Relaxed structures: Fm-3m Co2FeAl(111) on Fm-3m Cu(111)

3 cells of Co2FeAl(111) on 7 of Cu(111), with [11-2] along [2-31]; the film is strained by −3.4% and −3.4% in the plane and +3.7% along its normal. The learned potential PET-MAD placed the film on the substrate, for up to three pairs of terminations. DFT then relaxed up to 6 Å on each side of the interface, with the rest of the substrate held and the rest of the film rigid, and the same atoms of each slab alone.

The interface (12 Al, 24 Co, 42 Cu and 12 Fe atoms), relaxed in r2SCAN+rVV10:
90
Lattice="-1.262 6.5574 0 -5.0479 -4.3716 0 0 0 38.4" pbc="T T F"
Cu -5.047 -1.462 6.844
Cu -2.523 -1.462 6.844
Cu -3.785 0.724 6.844
Cu -1.261 0.724 6.844
Cu -5.047 2.91 6.844
Cu -2.523 2.91 6.844
Cu -1.261 5.095 6.844
Cu -5.048 -2.92 8.872
Cu -3.786 -0.734 8.872
Cu -1.262 -0.734 8.872
Cu -5.048 1.452 8.872
Cu -2.524 1.452 8.872
Cu -3.786 3.638 8.872
Cu -1.262 3.638 8.872
Cu -3.781 -2.184 10.904
Cu -5.043 0.002 10.904
Cu -2.519 0.002 10.904
Cu -6.305 2.188 10.904
Cu -3.781 2.188 10.904
Cu -1.257 2.188 10.904
Cu -2.519 4.374 10.904
Cu -3.786 0.73 12.92
Cu -5.072 -1.468 12.961
Cu -2.514 -1.445 12.966
Cu -1.239 0.716 12.96
Cu -5.048 2.943 12.959
Cu -2.538 2.918 12.965
Cu -1.261 5.089 12.967
Cu -3.82 -0.74 14.943
Cu -2.491 1.424 14.94
Cu -5.033 1.493 14.936
Cu -3.789 3.705 15.047
Cu -5.044 -2.916 15.089
Cu -1.2 -0.76 15.062
Cu -1.314 3.602 15.053
Cu -2.581 -0.057 16.903
Cu -5.07 0.082 16.89
Cu -3.698 2.172 16.886
Cu -3.818 -2.121 17.201
Cu -1.29 2.118 17.199
Cu -6.221 2.192 17.197
Cu -2.509 4.374 17.757
Co -5.414 -0.789 18.971
Co -1.625 0.056 18.973
Co -4.249 2.912 18.971
Fe -3.317 -1.449 19.708
Fe -5.869 1.429 19.708
Fe -2.1 2.2 19.711
Co -5.024 -2.916 20.507
Co -3.763 0.727 20.508
Co -2.501 4.37 20.493
Al -5.442 -0.734 21.38
Al -1.658 0.004 21.381
Al -4.189 2.912 21.38
Co -3.338 -1.457 22.196
Co -5.868 1.451 22.196
Co -2.084 2.188 22.197
Fe -5.026 -2.915 23.017
Fe -3.764 0.727 23.021
Fe -2.502 4.371 23.023
Co -5.447 -0.73 23.845
Co -1.661 0 23.845
Co -4.186 2.914 23.845
Al -3.345 -1.458 24.668
Al -5.869 1.457 24.668
Al -2.083 2.185 24.668
Co -5.028 -2.915 25.513
Co -3.766 0.728 25.513
Co -2.504 4.371 25.513
Fe -5.449 -0.729 26.358
Fe -1.663 0 26.358
Fe -4.187 2.914 26.358
Co -3.345 -1.458 27.203
Co -5.869 1.457 27.203
Co -2.083 2.185 27.203
Al -5.028 -2.915 28.048
Al -3.766 0.728 28.048
Al -2.504 4.371 28.048
Co -5.449 -0.729 28.893
Co -1.663 0 28.893
Co -4.187 2.914 28.893
Fe -3.345 -1.458 29.738
Fe -5.869 1.457 29.738
Fe -2.083 2.185 29.738
Co -5.028 -2.915 30.583
Co -3.766 0.728 30.583
Co -2.504 4.371 30.583
Al -5.449 -0.729 31.428
Al -1.663 0 31.428
Al -4.187 2.914 31.428

The strained slab of Fm-3m Co2FeAl(111) alone (12 Al, 24 Co and 12 Fe atoms), relaxed in r2SCAN+rVV10:
48
Lattice="-1.262 6.5574 0 -5.0479 -4.3716 0 0 0 25.92" pbc="T T F"
Co -5.449 -0.724 6.763
Co -1.662 0.005 6.763
Co -4.186 2.919 6.763
Fe -3.345 -1.452 7.639
Fe -5.869 1.462 7.639
Fe -2.083 2.191 7.639
Co -5.027 -2.91 8.311
Co -3.765 0.733 8.311
Co -2.503 4.376 8.311
Al -5.448 -0.724 9.219
Al -1.662 0.005 9.219
Al -4.186 2.919 9.219
Co -3.345 -1.453 10.056
Co -5.869 1.462 10.056
Co -2.083 2.19 10.056
Fe -5.027 -2.91 10.89
Fe -3.765 0.733 10.89
Fe -2.503 4.376 10.89
Co -5.448 -0.724 11.701
Co -1.662 0.004 11.701
Co -4.186 2.919 11.701
Al -3.345 -1.452 12.537
Al -5.869 1.462 12.537
Al -2.083 2.191 12.537
Co -5.028 -2.909 13.383
Co -3.766 0.733 13.383
Co -2.504 4.376 13.383
Fe -5.449 -0.724 14.227
Fe -1.663 0.005 14.227
Fe -4.187 2.919 14.227
Co -3.345 -1.452 15.072
Co -5.869 1.462 15.072
Co -2.083 2.191 15.072
Al -5.028 -2.909 15.917
Al -3.766 0.733 15.917
Al -2.504 4.376 15.917
Co -5.449 -0.724 16.762
Co -1.663 0.005 16.762
Co -4.187 2.919 16.762
Fe -3.345 -1.452 17.607
Fe -5.869 1.462 17.607
Fe -2.083 2.191 17.607
Co -5.028 -2.909 18.452
Co -3.766 0.733 18.452
Co -2.504 4.376 18.452
Al -5.449 -0.724 19.297
Al -1.663 0.005 19.297
Al -4.187 2.919 19.297

The interface (12 Al, 24 Co, 42 Cu and 12 Fe atoms), relaxed in r2SCAN+rVV10:
90
Lattice="-1.262 6.5574 0 -5.0479 -4.3716 0 0 0 38.4" pbc="T T F"
Cu -5.047 -1.462 6.813
Cu -2.523 -1.462 6.813
Cu -3.785 0.724 6.813
Cu -1.261 0.724 6.813
Cu -5.047 2.91 6.813
Cu -2.523 2.91 6.813
Cu -1.261 5.095 6.813
Cu -5.048 -2.92 8.84
Cu -3.786 -0.734 8.84
Cu -1.262 -0.734 8.84
Cu -5.048 1.452 8.84
Cu -2.524 1.452 8.84
Cu -3.786 3.638 8.84
Cu -1.262 3.638 8.84
Cu -3.781 -2.184 10.873
Cu -5.043 0.002 10.873
Cu -2.519 0.002 10.873
Cu -6.305 2.188 10.873
Cu -3.781 2.188 10.873
Cu -1.257 2.188 10.873
Cu -2.519 4.374 10.873
Cu -5.048 -1.46 12.893
Cu -2.502 -1.472 12.927
Cu -3.796 0.727 12.94
Cu -1.284 0.716 12.929
Cu -5.04 2.922 12.938
Cu -2.522 2.901 12.939
Cu -1.262 5.122 12.926
Cu -5.078 -2.932 14.918
Cu -3.752 -0.777 14.917
Cu -1.24 3.669 14.909
Cu -1.255 -0.739 15.041
Cu -2.57 1.415 15.027
Cu -5.042 1.503 15.018
Cu -3.728 3.601 15.033
Cu -3.837 -2.273 16.891
Cu -4.94 -0.022 16.869
Cu -1.287 2.266 16.871
Cu -2.547 -0.065 17.128
Cu -0.011 0.045 17.125
Cu -2.439 4.358 17.123
Cu -3.763 2.181 17.788
Fe -2.855 -2.05 18.973
Fe -5.568 0.701 18.974
Fe -1.56 1.337 18.969
Co -4.509 -3.64 19.588
Co -3.372 0.064 19.606
Co -2.102 3.566 19.588
Al -5.011 -1.462 20.452
Al -1.221 -0.733 20.478
Al -3.75 2.185 20.543
Co -1.635 1.45 21.349
Co -2.909 -2.177 21.35
Co -5.439 0.716 21.351
Fe -4.584 -3.646 22.184
Fe -3.33 0.001 22.186
Fe -2.068 3.635 22.185
Co -5.01 -1.461 22.979
Co -1.224 -0.732 22.98
Co -3.748 2.183 23.004
Al -2.906 -2.186 23.854
Al -5.433 0.723 23.854
Al -1.641 1.452 23.854
Co -4.589 -3.647 24.656
Co -3.327 -0.004 24.656
Co -2.065 3.639 24.656
Fe -5.01 -1.461 25.501
Fe -1.224 -0.732 25.501
Fe -3.748 2.182 25.501
Co -2.906 -2.189 26.346
Co -5.43 0.725 26.346
Co -1.645 1.454 26.346
Al -4.589 -3.647 27.191
Al -3.327 -0.004 27.191
Al -2.065 3.639 27.191
Co -5.01 -1.461 28.036
Co -1.224 -0.732 28.036
Co -3.748 2.182 28.036
Fe -2.906 -2.189 28.881
Fe -5.43 0.725 28.881
Fe -1.645 1.454 28.881
Co -4.589 -3.647 29.726
Co -3.327 -0.004 29.726
Co -2.065 3.639 29.726
Al -5.01 -1.461 30.571
Al -1.224 -0.732 30.571
Al -3.748 2.182 30.571
Co -2.906 -2.189 31.416
Co -5.43 0.725 31.416
Co -1.645 1.454 31.416

The strained slab of Fm-3m Co2FeAl(111) alone (12 Al, 24 Co and 12 Fe atoms), relaxed in r2SCAN+rVV10:
48
Lattice="-1.262 6.5574 0 -5.0479 -4.3716 0 0 0 25.92" pbc="T T F"
Fe -2.89 -2.168 6.818
Fe -5.415 0.746 6.818
Fe -1.629 1.475 6.818
Co -4.573 -3.626 7.566
Co -3.311 0.017 7.566
Co -2.049 3.66 7.566
Al -4.994 -1.44 8.37
Al -1.208 -0.711 8.37
Al -3.732 2.203 8.37
Co -2.89 -2.169 9.215
Co -5.414 0.746 9.215
Co -1.628 1.474 9.215
Fe -4.573 -3.626 10.071
Fe -3.311 0.017 10.071
Fe -2.049 3.66 10.071
Co -4.994 -1.44 10.874
Co -1.208 -0.711 10.874
Co -3.732 2.203 10.874
Al -2.89 -2.169 11.725
Al -5.414 0.746 11.725
Al -1.628 1.474 11.725
Co -4.573 -3.626 12.537
Co -3.311 0.017 12.537
Co -2.049 3.66 12.537
Fe -4.994 -1.44 13.383
Fe -1.208 -0.711 13.383
Fe -3.732 2.203 13.383
Co -2.891 -2.168 14.227
Co -5.415 0.746 14.227
Co -1.629 1.475 14.227
Al -4.573 -3.626 15.072
Al -3.311 0.017 15.072
Al -2.049 3.66 15.072
Co -4.994 -1.44 15.917
Co -1.208 -0.711 15.917
Co -3.732 2.203 15.917
Fe -2.891 -2.168 16.762
Fe -5.415 0.746 16.762
Fe -1.629 1.475 16.762
Co -4.573 -3.626 17.607
Co -3.311 0.017 17.607
Co -2.049 3.66 17.607
Al -4.994 -1.44 18.452
Al -1.208 -0.711 18.452
Al -3.732 2.203 18.452
Co -2.891 -2.168 19.297
Co -5.415 0.746 19.297
Co -1.629 1.475 19.297

The interface (12 Al, 24 Co, 42 Cu and 12 Fe atoms), relaxed in r2SCAN+rVV10:
90
Lattice="-1.262 6.5574 0 -5.0479 -4.3716 0 0 0 38.4" pbc="T T F"
Cu -5.047 -1.462 6.802
Cu -2.523 -1.462 6.802
Cu -3.785 0.724 6.802
Cu -1.261 0.724 6.802
Cu -5.047 2.91 6.802
Cu -2.523 2.91 6.802
Cu -1.261 5.095 6.802
Cu -5.048 -2.92 8.829
Cu -3.786 -0.734 8.829
Cu -1.262 -0.734 8.829
Cu -5.048 1.452 8.829
Cu -2.524 1.452 8.829
Cu -3.786 3.638 8.829
Cu -1.262 3.638 8.829
Cu -3.781 -2.184 10.862
Cu -5.043 0.002 10.862
Cu -2.519 0.002 10.862
Cu -6.305 2.188 10.862
Cu -3.781 2.188 10.862
Cu -1.257 2.188 10.862
Cu -2.519 4.374 10.862
Cu -2.536 -1.454 12.923
Cu -5.047 -1.428 12.923
Cu -3.773 0.746 12.922
Cu -1.252 0.719 12.923
Cu -5.045 2.918 12.88
Cu -2.498 2.907 12.926
Cu -1.28 5.09 12.924
Cu -5.024 -2.875 14.903
Cu -5.07 1.451 14.908
Cu -3.753 3.615 14.911
Cu -1.311 -0.77 15.004
Cu -3.783 -0.66 15.002
Cu -2.449 1.426 15.012
Cu -1.254 3.645 15.084
Cu -0.027 0.068 16.843
Cu -3.698 -2.172 16.859
Cu -3.804 2.131 16.864
Cu -5.05 0.093 17.168
Cu -1.157 2.177 17.173
Cu -2.567 4.33 17.18
Cu -2.496 0.026 17.855
Al -4.29 -1.429 18.973
Al -2.856 2.328 18.971
Al -1.579 5.759 18.969
Co -4.518 0.778 19.731
Co -0.829 1.417 19.726
Co -3.379 4.461 19.732
Fe -5.013 2.948 20.517
Fe -1.226 3.676 20.507
Fe -2.488 0.034 20.573
Co -4.184 -1.426 21.385
Co -2.905 2.234 21.385
Co -1.637 5.852 21.384
Al -4.588 0.764 22.215
Al -0.806 1.488 22.214
Al -3.332 4.408 22.216
Co -2.489 0.035 23.049
Co -5.012 2.949 23.049
Co -1.227 3.678 23.047
Fe -4.174 -1.423 23.874
Fe -2.91 2.223 23.874
Fe -1.646 5.863 23.874
Co -4.593 0.764 24.69
Co -0.808 1.493 24.69
Co -3.331 4.407 24.69
Al -2.49 0.036 25.535
Al -5.014 2.95 25.535
Al -1.228 3.679 25.535
Co -4.173 -1.422 26.38
Co -2.911 2.221 26.38
Co -1.649 5.864 26.38
Fe -4.593 0.764 27.225
Fe -0.808 1.493 27.225
Fe -3.331 4.407 27.225
Co -2.49 0.036 28.07
Co -5.014 2.95 28.07
Co -1.228 3.679 28.07
Al -4.173 -1.422 28.915
Al -2.911 2.221 28.915
Al -1.649 5.864 28.915
Co -4.593 0.764 29.76
Co -0.808 1.493 29.76
Co -3.331 4.407 29.76
Fe -2.49 0.036 30.605
Fe -5.014 2.95 30.605
Fe -1.228 3.679 30.605
Co -4.173 -1.422 31.45
Co -2.911 2.221 31.45
Co -1.649 5.864 31.45

The strained slab of Fm-3m Co2FeAl(111) alone (12 Al, 24 Co and 12 Fe atoms), relaxed in r2SCAN+rVV10:
48
Lattice="-1.262 6.5574 0 -5.0479 -4.3716 0 0 0 25.92" pbc="T T F"
Al -4.161 -1.408 6.815
Al -2.899 2.235 6.815
Al -1.637 5.878 6.815
Co -4.583 0.778 7.69
Co -0.797 1.507 7.69
Co -3.321 4.421 7.69
Fe -2.479 0.049 8.303
Fe -5.003 2.964 8.303
Fe -1.217 3.692 8.303
Co -4.162 -1.408 9.261
Co -2.9 2.235 9.261
Co -1.638 5.878 9.261
Al -4.583 0.778 10.081
Al -0.797 1.507 10.081
Al -3.321 4.421 10.081
Co -2.48 0.05 10.897
Co -5.004 2.964 10.897
Co -1.218 3.693 10.897
Fe -4.162 -1.408 11.716
Fe -2.9 2.235 11.716
Fe -1.638 5.878 11.716
Co -4.582 0.778 12.537
Co -0.796 1.507 12.537
Co -3.32 4.421 12.537
Al -2.479 0.049 13.383
Al -5.003 2.964 13.383
Al -1.217 3.692 13.383
Co -4.162 -1.408 14.227
Co -2.9 2.235 14.227
Co -1.638 5.878 14.227
Fe -4.582 0.778 15.072
Fe -0.796 1.507 15.072
Fe -3.32 4.421 15.072
Co -2.479 0.049 15.917
Co -5.003 2.964 15.917
Co -1.217 3.692 15.917
Al -4.162 -1.408 16.762
Al -2.9 2.235 16.762
Al -1.638 5.878 16.762
Co -4.582 0.778 17.607
Co -0.796 1.507 17.607
Co -3.32 4.421 17.607
Fe -2.479 0.049 18.452
Fe -5.003 2.964 18.452
Fe -1.217 3.692 18.452
Co -4.162 -1.408 19.297
Co -2.9 2.235 19.297
Co -1.638 5.878 19.297
